Relaxed crystal structures

AgCuHgSiS4 (Pc), relaxed in r2SCAN+rVV10:
{"group": "Pn", "cell": {"a": 7.672, "b": 6.621, "c": 6.431, "beta": 89.65}, "sites": [["Cu", "2a", 0.25, 0.3191, 0], ["Ag", "2a", 0.7456, 0.3291, 0.0108], ["Hg", "2a", -0.0075, 0.8539, 0.0001], ["Si", "2a", -0.0047, 0.1786, 0.4917], ["S", "2a", 0.0136, 0.1991, 0.8221], ["S", "2a", 0.9818, 0.87, 0.3955], ["S", "2a", 0.218, 0.3196, 0.3515], ["S", "2a", 0.7716, 0.3486, 0.396]]}

Ag2HgCl5 (C2/c), relaxed in r2SCAN+rVV10:
{"group": "C2/c", "cell": {"a": 12.216, "b": 8.717, "c": 7.788, "beta": 102.07}, "sites": [["Ag", "4a", 0, 0, 0], ["Ag", "4c", 0.25, 0.25, 0], ["Hg", "4e", 0, 0.4505, 0.25], ["Cl", "4e", 0, 0.8164, 0.25], ["Cl", "8f", 0.1324, 0.1561, 0.199], ["Cl", "8f", 0.1481, 0.4555, 0.4967]]}
